Relaxed structures: P-3m1 PtSe2(0001) on P-3m1 MgO2H2(0001)

3 cells of PtSe2(0001) on 4 of MgO2H2(0001), with [01-10] along [11-20]; the film is strained by −3.4% and −3.4% in the plane and +5.5% along its normal. The learned potential PET-MAD placed the film on the substrate, for up to three pairs of terminations. DFT then relaxed up to 6 Å on each side of the interface, with the rest of the substrate held and the rest of the film rigid, and the same atoms of each slab alone.

The interface (32 H, 16 Mg, 32 O, 9 Pt and 18 Se atoms), relaxed in r2SCAN+rVV10:
107
Lattice="6.2395 0 0 -3.1197 5.4035 0 0 0 48" pbc="T T F"
H 1.571 0.891 6.964
H 4.691 0.891 6.964
H 0.011 3.593 6.964
H 3.131 3.593 6.964
O 1.565 0.896 7.919
O 4.685 0.896 7.919
O 0.005 3.598 7.919
O 3.125 3.598 7.919
Mg -1.555 2.698 8.942
Mg 1.565 2.698 8.942
Mg -3.115 5.399 8.942
Mg 0.005 5.399 8.942
O 0.007 1.796 9.989
O 3.126 1.796 9.989
O -1.553 4.498 9.989
O 1.567 4.498 9.989
H 0.002 1.798 10.947
H 3.122 1.798 10.947
H -1.558 4.5 10.947
H 1.562 4.5 10.947
H 1.56 0.901 11.569
H 4.68 0.901 11.569
H 0 3.602 11.569
H 3.12 3.602 11.569
O 1.56 0.901 12.533
O 4.68 0.901 12.533
O 0 3.602 12.533
O 3.12 3.602 12.533
Mg 0 0 13.571
Mg 3.12 0 13.571
Mg -1.56 2.702 13.571
Mg 1.56 2.702 13.571
O 0 1.801 14.609
O 3.12 1.801 14.609
O -1.56 4.503 14.609
O 1.56 4.503 14.609
H 0 1.801 15.574
H 3.12 1.801 15.574
H -1.56 4.503 15.574
H 1.56 4.503 15.574
H 1.56 0.901 16.142
H 4.68 0.901 16.142
H 0 3.602 16.142
H 3.12 3.602 16.142
O 1.56 0.901 17.107
O 4.68 0.901 17.107
O 0 3.602 17.107
O 3.12 3.602 17.107
Mg 0 0 18.145
Mg 3.12 0 18.145
Mg -1.56 2.702 18.145
Mg 1.56 2.702 18.145
O 0 1.801 19.183
O 3.12 1.801 19.183
O -1.56 4.503 19.183
O 1.56 4.503 19.183
H -0.003 1.802 20.144
H 3.119 1.802 20.144
H -1.56 4.505 20.144
H 1.562 4.501 20.144
H 1.567 0.899 20.755
H 4.67 0.894 20.755
H -0.001 3.614 20.755
H 3.122 3.603 20.756
O 1.564 0.899 21.716
O 4.676 0.898 21.716
O -0.001 3.608 21.716
O 3.12 3.603 21.717
Mg 0 0 22.756
Mg 3.12 0.001 22.767
Mg -1.56 2.703 22.756
Mg 1.56 2.702 22.756
O -0.001 1.801 23.763
O 3.12 1.804 23.794
O -1.56 4.504 23.794
O 1.561 4.502 23.794
H -0.001 1.804 24.718
H 3.128 1.809 24.75
H -1.572 4.511 24.75
H 1.558 4.492 24.75
Se 3.168 0.05 27.134
Se 3.168 3.652 27.134
Se 0.049 1.851 27.158
Pt 1.089 0.048 28.52
Pt 4.206 1.851 28.52
Pt 1.089 3.655 28.52
Se 5.248 0.051 29.883
Se 2.127 1.851 29.883
Se -0.991 3.651 29.883
Se 3.168 0.051 32.841
Se 0.048 1.852 32.841
Se 3.168 3.653 32.841
Pt 1.087 0.052 34.225
Pt 4.207 1.853 34.225
Pt 1.087 3.654 34.225
Se 5.246 0.053 35.609
Se 2.126 1.854 35.609
Se -0.994 3.655 35.609
Se 3.172 0.05 38.429
Se 0.053 1.851 38.429
Se 3.172 3.652 38.429
Pt 1.093 0.051 39.794
Pt 4.213 1.852 39.794
Pt 1.093 3.654 39.794
Se 5.253 0.052 41.182
Se 2.133 1.853 41.182
Se -0.987 3.654 41.182

The strained slab of P-3m1 PtSe2(0001) alone (9 Pt and 18 Se atoms), relaxed in r2SCAN+rVV10:
27
Lattice="6.2395 0 0 -3.1197 5.4035 0 0 0 28" pbc="T T F"
Se 3.17 0.05 7.017
Se 0.05 1.851 7.016
Se 3.17 3.653 7.017
Pt 1.09 0.05 8.394
Pt 4.21 1.851 8.394
Pt 1.09 3.652 8.394
Se 5.25 0.05 9.753
Se 2.13 1.851 9.753
Se -0.99 3.653 9.753
Se 3.165 0.054 12.618
Se 0.045 1.855 12.618
Se 3.165 3.656 12.618
Pt 1.084 0.055 14.002
Pt 4.204 1.856 14.002
Pt 1.084 3.657 14.002
Se 5.243 0.056 15.385
Se 2.123 1.857 15.385
Se -0.996 3.658 15.385
Se 3.17 0.053 18.206
Se 0.05 1.855 18.206
Se 3.17 3.656 18.206
Pt 1.091 0.055 19.571
Pt 4.21 1.856 19.571
Pt 1.091 3.657 19.571
Se 5.25 0.055 20.959
Se 2.13 1.856 20.959
Se -0.99 3.658 20.959
